Relaxed structures from a DFT study of cyclo[CCHCH2CHCHCHCH2CH] adsorbed on Rh(111)

They can include metastable forms and reference structures, such as a clean host or a free molecule. Learned potentials proposed many of the starting structures, and made any amorphous part.

A slab (C8H9Rh64), relaxed in rev-vdW-DF2 with the first 32 atoms held:
81
Lattice="10.7803 0 0 -5.3901 9.336 0 0 0 22.5" pbc="T T F"
Rh 0 1.556 6
Rh 2.695 1.556 6
Rh 5.39 1.556 6
Rh 8.085 1.556 6
Rh -1.347 3.89 6
Rh 1.347 3.89 6
Rh 4.043 3.89 6
Rh 6.738 3.89 6
Rh -2.695 6.224 6
Rh 0 6.224 6
Rh 2.695 6.224 6
Rh 5.39 6.224 6
Rh -4.043 8.558 6
Rh -1.348 8.558 6
Rh 1.348 8.558 6
Rh 4.043 8.558 6
Rh 1.347 0.778 8.2
Rh 4.043 0.778 8.2
Rh 6.738 0.778 8.2
Rh 9.433 0.778 8.2
Rh 0 3.112 8.2
Rh 2.695 3.112 8.2
Rh 5.39 3.112 8.2
Rh 8.085 3.112 8.2
Rh -1.347 5.446 8.2
Rh 1.347 5.446 8.2
Rh 4.043 5.446 8.2
Rh 6.738 5.446 8.2
Rh -2.695 7.78 8.2
Rh 0 7.78 8.2
Rh 2.695 7.78 8.2
Rh 5.39 7.78 8.2
Rh -2.69 9.335 10.348
Rh 5.393 0.006 10.404
Rh 8.065 0.001 10.37
Rh 1.344 2.342 10.359
Rh 4.055 2.325 10.383
Rh 6.719 2.335 10.38
Rh 9.406 2.341 10.367
Rh -2.7 4.681 10.379
Rh -0.008 4.681 10.364
Rh 2.689 4.676 10.366
Rh 5.39 4.671 10.367
Rh -4.034 7.006 10.374
Rh -1.347 6.996 10.363
Rh 1.334 7.025 10.395
Rh 4.033 7.006 10.365
Rh 5.384 9.334 10.361
Rh -0.025 1.577 12.524
Rh 2.647 1.598 12.509
Rh 8.092 1.575 12.519
Rh -1.358 3.887 12.524
Rh 1.337 3.889 12.526
Rh 4.042 3.898 12.53
Rh 6.726 3.92 12.539
Rh 2.712 6.209 12.525
Rh 5.389 6.229 12.536
Rh -4.098 8.598 12.514
Rh -1.387 8.581 12.538
Rh 4.049 8.561 12.519
Rh 0.023 6.19 12.588
Rh 5.326 1.536 12.686
Rh -2.704 6.247 12.697
Rh 1.37 8.537 12.679
C -1.675 7.238 14.194
C -2.104 8.567 14.535
C -0.482 6.517 14.608
H -3.207 8.678 14.609
C 6.527 0.32 14.694
C 5.247 0.995 14.776
H 7.391 1 14.78
C 1.472 8.268 14.804
H -0.716 5.508 14.983
H 2.54 8.123 15.014
H 5.353 2.013 15.18
C 4.003 0.312 15.352
C 0.633 7.16 15.425
H 3.256 1.109 15.506
H 1.334 6.346 15.671
H 0.223 7.507 16.396
H -1.146 9.26 16.363

A slab (C8H9Rh64), relaxed in rev-vdW-DF2 with the first 32 atoms held:
81
Lattice="10.7803 0 0 -5.3901 9.336 0 0 0 22.5" pbc="T T F"
Rh 0 1.556 6
Rh 2.695 1.556 6
Rh 5.39 1.556 6
Rh 8.085 1.556 6
Rh -1.347 3.89 6
Rh 1.347 3.89 6
Rh 4.043 3.89 6
Rh 6.738 3.89 6
Rh -2.695 6.224 6
Rh 0 6.224 6
Rh 2.695 6.224 6
Rh 5.39 6.224 6
Rh -4.043 8.558 6
Rh -1.348 8.558 6
Rh 1.348 8.558 6
Rh 4.043 8.558 6
Rh 1.347 0.778 8.2
Rh 4.043 0.778 8.2
Rh 6.738 0.778 8.2
Rh 9.433 0.778 8.2
Rh 0 3.112 8.2
Rh 2.695 3.112 8.2
Rh 5.39 3.112 8.2
Rh 8.085 3.112 8.2
Rh -1.347 5.446 8.2
Rh 1.347 5.446 8.2
Rh 4.043 5.446 8.2
Rh 6.738 5.446 8.2
Rh -2.695 7.78 8.2
Rh 0 7.78 8.2
Rh 2.695 7.78 8.2
Rh 5.39 7.78 8.2
Rh -0.011 0.018 10.348
Rh 2.69 0.004 10.341
Rh 5.393 0.011 10.355
Rh 8.072 0.003 10.367
Rh -1.354 2.347 10.368
Rh 1.35 2.335 10.376
Rh 4.041 2.312 10.405
Rh 6.726 2.333 10.378
Rh -2.699 4.676 10.38
Rh -0.003 4.683 10.387
Rh 2.691 4.661 10.367
Rh 5.387 4.663 10.369
Rh -4.036 7.004 10.377
Rh -1.349 6.99 10.382
Rh 1.337 7.004 10.373
Rh 4.042 7.007 10.366
Rh -0.025 1.578 12.523
Rh 8.101 1.578 12.52
Rh -1.356 3.916 12.539
Rh 1.347 3.901 12.544
Rh 4.038 3.89 12.547
Rh 6.726 3.896 12.54
Rh 2.706 6.215 12.52
Rh 5.359 6.212 12.535
Rh -1.407 8.561 12.486
Rh 4.046 8.563 12.525
Rh -4.092 8.555 12.572
Rh 1.335 8.563 12.55
Rh 5.395 1.533 12.667
Rh 2.67 1.58 12.673
Rh -2.712 6.216 12.691
Rh 0.005 6.256 12.676
C -2.752 8.56 14.064
C 2.81 0.587 14.571
C -2.581 7.203 14.591
C 0.62 8.573 14.571
C 5.421 0.592 14.667
C 0.03 7.215 14.663
H 1.681 8.573 14.889
H 6.199 1.28 15.038
H 0.813 6.529 15.026
H 1.914 0.987 15.082
H -3.473 6.812 15.114
C 4.088 0.911 15.339
C -1.295 6.894 15.35
H 4.079 1.988 15.565
H -1.295 5.819 15.586
H 4.046 0.389 16.321
H -1.331 7.424 16.328

A slab (C8H9Rh64), relaxed in rev-vdW-DF2 with the first 32 atoms held:
81
Lattice="10.7803 0 0 -5.3901 9.336 0 0 0 22.5" pbc="T T F"
Rh 0 1.556 6
Rh 2.695 1.556 6
Rh 5.39 1.556 6
Rh 8.085 1.556 6
Rh -1.347 3.89 6
Rh 1.347 3.89 6
Rh 4.043 3.89 6
Rh 6.738 3.89 6
Rh -2.695 6.224 6
Rh 0 6.224 6
Rh 2.695 6.224 6
Rh 5.39 6.224 6
Rh -4.043 8.558 6
Rh -1.348 8.558 6
Rh 1.348 8.558 6
Rh 4.043 8.558 6
Rh 1.347 0.778 8.2
Rh 4.043 0.778 8.2
Rh 6.738 0.778 8.2
Rh 9.433 0.778 8.2
Rh 0 3.112 8.2
Rh 2.695 3.112 8.2
Rh 5.39 3.112 8.2
Rh 8.085 3.112 8.2
Rh -1.347 5.446 8.2
Rh 1.347 5.446 8.2
Rh 4.043 5.446 8.2
Rh 6.738 5.446 8.2
Rh -2.695 7.78 8.2
Rh 0 7.78 8.2
Rh 2.695 7.78 8.2
Rh 5.39 7.78 8.2
Rh 1.344 2.33 10.37
Rh 4.036 2.331 10.357
Rh 6.733 2.334 10.356
Rh 9.427 2.333 10.369
Rh -2.692 4.68 10.36
Rh -0.004 4.694 10.383
Rh 2.686 4.681 10.365
Rh 5.38 4.677 10.361
Rh -4.039 7.008 10.37
Rh -1.339 7.02 10.392
Rh 1.34 6.998 10.387
Rh 4.035 7.012 10.374
Rh -2.687 9.326 10.392
Rh -0.003 9.322 10.374
Rh 2.698 9.331 10.359
Rh 5.387 9.329 10.38
Rh -0.01 1.547 12.536
Rh 2.687 1.556 12.534
Rh 5.355 1.605 12.508
Rh 8.086 1.607 12.527
Rh -1.355 3.881 12.511
Rh 1.351 3.861 12.52
Rh 4.036 3.895 12.522
Rh 6.732 3.904 12.525
Rh -2.722 6.228 12.523
Rh 5.404 6.218 12.528
Rh -4.072 8.56 12.547
Rh 1.339 8.619 12.532
Rh 2.702 6.191 12.575
Rh -0.004 6.182 12.704
Rh -1.311 8.586 12.687
Rh 4.02 8.564 12.681
C 2.691 8.125 14.197
C 1.732 9.148 14.532
H 7.575 0.822 14.622
C 2.731 6.735 14.611
C -0.793 6.853 14.702
C 0.252 5.886 14.826
H -1.809 6.432 14.79
C -0.764 8.306 14.767
H -0.14 4.881 15.028
H 3.732 6.428 14.951
H -1.702 8.705 15.185
C 1.635 6.071 15.434
C 0.441 9.052 15.351
H 5.506 0.756 15.512
H 2.005 5.061 15.669
H 1.539 6.593 16.409
H 0.66 8.643 16.36

A slab (C8H9Rh64), relaxed in rev-vdW-DF2 with the first 32 atoms held:
81
Lattice="10.7803 0 0 -5.3901 9.336 0 0 0 22.5" pbc="T T F"
Rh 0 1.556 6
Rh 2.695 1.556 6
Rh 5.39 1.556 6
Rh 8.085 1.556 6
Rh -1.347 3.89 6
Rh 1.347 3.89 6
Rh 4.043 3.89 6
Rh 6.738 3.89 6
Rh -2.695 6.224 6
Rh 0 6.224 6
Rh 2.695 6.224 6
Rh 5.39 6.224 6
Rh -4.043 8.558 6
Rh -1.348 8.558 6
Rh 1.348 8.558 6
Rh 4.043 8.558 6
Rh 1.347 0.778 8.2
Rh 4.043 0.778 8.2
Rh 6.738 0.778 8.2
Rh 9.433 0.778 8.2
Rh 0 3.112 8.2
Rh 2.695 3.112 8.2
Rh 5.39 3.112 8.2
Rh 8.085 3.112 8.2
Rh -1.347 5.446 8.2
Rh 1.347 5.446 8.2
Rh 4.043 5.446 8.2
Rh 6.738 5.446 8.2
Rh -2.695 7.78 8.2
Rh 0 7.78 8.2
Rh 2.695 7.78 8.2
Rh 5.39 7.78 8.2
Rh 1.348 7.007 10.341
Rh 0.007 -0.001 10.371
Rh 2.695 0 10.378
Rh 8.098 0.002 10.352
Rh -1.347 2.343 10.366
Rh 1.344 2.345 10.378
Rh 4.03 2.339 10.37
Rh 6.734 2.334 10.366
Rh -2.695 4.678 10.379
Rh 0 4.66 10.358
Rh 2.668 4.68 10.399
Rh 5.376 4.673 10.366
Rh -4.037 6.995 10.385
Rh -1.364 7.012 10.384
Rh 4.035 7.001 10.376
Rh -0.011 9.331 10.376
Rh -0.002 1.531 12.52
Rh 2.688 1.565 12.545
Rh 5.375 1.585 12.534
Rh 8.075 1.55 12.522
Rh 4.026 3.895 12.547
Rh 6.704 3.882 12.522
Rh 5.384 6.219 12.543
Rh 0.015 6.276 12.487
Rh -4.035 8.551 12.538
Rh 4.053 8.566 12.526
Rh -1.353 3.897 12.555
Rh 1.35 8.599 12.571
Rh 1.31 3.902 12.662
Rh -2.687 6.205 12.675
Rh 2.71 6.227 12.671
Rh -1.368 8.58 12.693
C 0.682 7.438 14.065
C -0.991 4.5 14.576
C 1.776 6.605 14.567
C -0.583 7.961 14.589
C 0.479 4.339 14.668
C -1.873 5.689 14.664
H -1.518 3.583 14.902
H 0.691 3.323 15.038
H -2.86 5.355 15.026
H 2.575 7.18 15.071
H -0.48 8.93 15.111
C 1.418 5.338 15.339
C -1.493 7.001 15.348
H 2.357 4.81 15.567
H -2.426 7.537 15.58
H 0.987 5.637 16.32
H -1.019 6.77 16.328
